Relaxed structures: I41/amd TiO2(112) on Pm-3m PbTiO3(100)

1 cell of TiO2(112) on 2 of PbTiO3(100), with [11-1] along [011]; the film is strained by +3.8% and +1.8% in the plane and −3.2% along its normal. The learned potential PET-MAD placed the film on the substrate, for up to three pairs of terminations. DFT then relaxed up to 6 Å on each side of the interface, with the rest of the substrate held and the rest of the film rigid, and the same atoms of each slab alone.

The interface (62 O, 10 Pb and 26 Ti atoms), relaxed in r2SCAN+rVV10:
98
Lattice="3.9296 3.9296 0 -3.9296 3.9296 0 0 0 50.4" pbc="T T F"
O 1.829 1.958 6.672
Pb -3.491 3.977 6.686
Pb 0.438 3.977 6.686
O 1.829 5.888 6.672
Ti -1.837 1.986 8.546
Ti -1.837 5.916 8.546
O -0.039 1.934 8.593
O -2.087 3.921 8.555
O 1.842 3.921 8.555
O -0.039 5.864 8.593
O 1.879 1.951 10.568
Pb -3.72 3.962 10.601
Pb 0.21 3.962 10.601
O 1.879 5.88 10.568
Ti -1.965 1.965 12.529
O 0 1.965 12.529
Ti 1.965 1.965 12.529
O -1.965 3.93 12.529
O 1.965 3.93 12.529
O 0 5.894 12.529
Pb 0 0 14.494
O -1.965 1.965 14.494
O 1.965 1.965 14.494
Pb 0 3.93 14.494
Ti -1.965 1.965 16.459
O 0 1.965 16.459
Ti 1.965 1.965 16.459
O -1.965 3.93 16.459
O 1.965 3.93 16.459
O 0 5.894 16.459
Pb 0 0 18.424
O -1.965 1.965 18.424
O 1.965 1.965 18.424
Pb 0 3.93 18.424
O -0.029 1.89 20.317
O 1.889 3.901 20.317
Ti -1.888 2.027 20.378
Ti 2.027 2.041 20.377
O -1.974 3.897 20.435
O -0.033 5.886 20.435
Pb 0.093 0.163 22.363
O 1.753 2.057 22.368
Pb 0.164 4.022 22.362
O 2.056 5.683 22.367
O -1.749 3.903 24.177
O -0.027 6.111 24.178
Ti -1.98 2.096 24.314
Ti -1.833 5.878 24.312
O -0.066 1.48 24.55
O 1.479 3.866 24.55
O 1.802 2.001 26.136
O 2.001 5.733 26.138
Ti 0.05 1.327 26.508
Ti 1.327 3.979 26.506
O -0.101 2.941 27.347
O 2.942 3.826 27.343
O -2.64 4.215 27.814
O 0.281 5.22 27.809
Ti -0.957 4.12 28.743
Ti 0.188 6.901 28.74
O -2.135 2.683 29.654
O -1.241 5.724 29.659
O 3.254 4.181 30.047
O 0.25 3.259 30.054
Ti -0.927 1.963 30.978
Ti 1.964 3.006 30.984
O 0.778 1.701 31.901
O 1.717 4.702 31.913
O -1.697 3.173 32.304
O -0.757 6.17 32.313
Ti -1.948 4.872 33.235
Ti 0.944 5.916 33.241
O -3.233 3.682 34.17
O -0.242 4.61 34.158
O 1.213 2.153 34.561
O 2.152 5.15 34.57
Ti -0.076 0.966 35.498
Ti 0.962 3.852 35.492
O -0.324 2.661 36.427
O 2.667 3.59 36.415
O -2.798 4.13 36.827
O 0.193 5.062 36.818
Ti -0.058 6.761 37.749
Ti -1.096 3.875 37.755
O -2.256 2.571 38.66
O -1.353 5.6 38.667
O 0.14 3.14 39.067
O 3.139 4.067 39.065
Ti -0.993 1.768 39.989
Ti 1.769 2.937 39.994
O 0.685 1.624 40.982
O 1.625 4.616 40.982
O -1.693 3.071 41.232
O -0.86 6.168 41.239
Ti -1.939 4.551 42.181
Ti 0.624 5.918 42.184
O -3.14 3.593 43.156
O -0.332 4.713 43.153

The strained slab of I41/amd TiO2(112) alone (32 O and 16 Ti atoms), relaxed in r2SCAN+rVV10:
48
Lattice="3.9296 3.9296 0 -3.9296 3.9296 0 0 0 30.72" pbc="T T F"
O 1.277 2.442 6.56
O 2.434 5.217 6.564
Ti 0.107 1.451 7.528
Ti 1.445 4.041 7.528
O -0.151 2.906 8.511
O 2.904 3.778 8.504
O -2.539 4.358 8.72
O 0.423 5.323 8.72
Ti -0.854 4.224 9.73
Ti 0.288 7.01 9.728
O -2.008 2.862 10.655
O -1.068 5.856 10.658
O 0.394 3.428 11.065
O 3.418 4.329 11.057
Ti -0.773 2.121 11.973
Ti 2.118 3.165 11.98
O 0.932 1.859 12.896
O 1.87 4.861 12.908
O -1.543 3.332 13.299
O -0.604 6.329 13.308
Ti -1.794 5.031 14.23
Ti 1.098 6.074 14.237
O -3.079 3.84 15.165
O -0.088 4.769 15.154
O 1.367 2.312 15.556
O 2.306 5.309 15.565
Ti 0.078 1.125 16.494
Ti 1.116 4.01 16.487
O -0.17 2.82 17.422
O 2.821 3.749 17.411
O -2.644 4.288 17.822
O 0.346 5.221 17.813
Ti 0.095 6.92 18.744
Ti -0.942 4.034 18.751
O -2.102 2.729 19.655
O -1.199 5.758 19.662
O 0.294 3.299 20.062
O 3.293 4.225 20.06
Ti -0.839 1.927 20.985
Ti 1.923 3.096 20.99
O 0.839 1.782 21.978
O 1.779 4.774 21.977
O -1.539 3.229 22.227
O -0.706 6.327 22.234
Ti -1.785 4.71 23.177
Ti 0.778 6.077 23.179
O -0.179 4.871 24.148
O -2.986 3.752 24.152

The interface (62 O, 10 Pb and 26 Ti atoms), relaxed in r2SCAN+rVV10:
98
Lattice="3.9296 3.9296 0 -3.9296 3.9296 0 0 0 51.2" pbc="T T F"
O 0.057 2.022 6.67
O -1.902 3.98 6.674
O 2.028 3.98 6.674
O 0.057 5.951 6.67
Ti 1.885 1.895 6.814
Ti 1.885 5.824 6.814
Pb -0.122 3.829 8.506
Pb 3.807 3.829 8.506
O -1.912 2.011 8.639
O -1.912 5.941 8.639
O 0.043 2.012 10.637
O -1.908 3.965 10.639
O 2.021 3.965 10.639
O 0.042 5.941 10.637
Ti 1.895 1.903 10.659
Ti 1.895 5.833 10.659
Pb 0 0 12.579
O -1.965 1.965 12.579
O 1.965 1.965 12.579
Pb 0 3.93 12.579
Ti -1.965 1.965 14.544
O 0 1.965 14.544
Ti 1.965 1.965 14.544
O -1.965 3.93 14.544
O 1.965 3.93 14.544
O 0 5.894 14.544
Pb 0 0 16.509
O -1.965 1.965 16.509
O 1.965 1.965 16.509
Pb 0 3.93 16.509
Ti -1.965 1.965 18.474
O 0 1.965 18.474
Ti 1.965 1.965 18.474
O -1.965 3.93 18.474
O 1.965 3.93 18.474
O 0 5.894 18.474
O -1.933 2.023 20.442
Pb -0.099 3.819 20.408
Pb 3.826 3.825 20.408
O -1.909 5.927 20.442
O 0.034 2.329 22.354
O 2.33 3.962 22.353
O -2.2 3.951 22.504
O 0.022 5.658 22.505
Ti -2.055 5.797 22.458
Ti 1.872 5.8 22.459
O -1.697 1.85 24.328
O 1.853 2.231 24.327
Pb -0.148 3.598 24.355
Pb 3.605 3.776 24.351
O -0.128 2.628 26.927
O 2.649 3.78 26.925
Ti -1.145 1.463 27.895
Ti 1.487 2.761 27.896
O 0.311 1.189 28.868
O 1.216 4.214 28.873
O -2.176 2.717 29.063
O -1.188 5.66 29.064
Ti -2.299 4.409 30.096
Ti 0.504 5.537 30.1
O -0.663 4.175 31.008
O 0.274 7.171 31.011
O 0.839 1.714 31.414
O 1.738 4.748 31.421
Ti -0.466 0.551 32.344
Ti 0.572 3.437 32.338
O -0.714 2.246 33.273
O 2.277 3.175 33.261
O -3.188 3.715 33.673
O -0.198 4.647 33.664
Ti -1.486 3.46 34.601
Ti -0.449 6.346 34.595
O -1.734 5.156 35.53
O 1.257 6.084 35.518
O -0.279 2.695 35.93
O 2.712 3.627 35.921
Ti 1.423 2.44 36.858
Ti 2.461 5.326 36.852
O 0.237 1.134 37.775
O 1.175 4.136 37.787
O -2.238 2.607 38.178
O -1.299 5.604 38.187
Ti -2.489 4.306 39.109
Ti 0.403 5.349 39.115
O -0.757 4.045 40.02
O 0.146 7.074 40.027
O 0.708 1.611 40.425
O 1.639 4.614 40.427
Ti 0.506 3.242 41.349
Ti 3.268 4.411 41.354
O -0.806 2.16 42.342
O 2.184 3.098 42.343
O -3.291 3.713 42.599
O -0.194 4.545 42.592
Ti -1.807 3.463 43.544
Ti -0.44 6.025 43.541
O -1.641 5.067 44.516
O 1.167 6.187 44.513
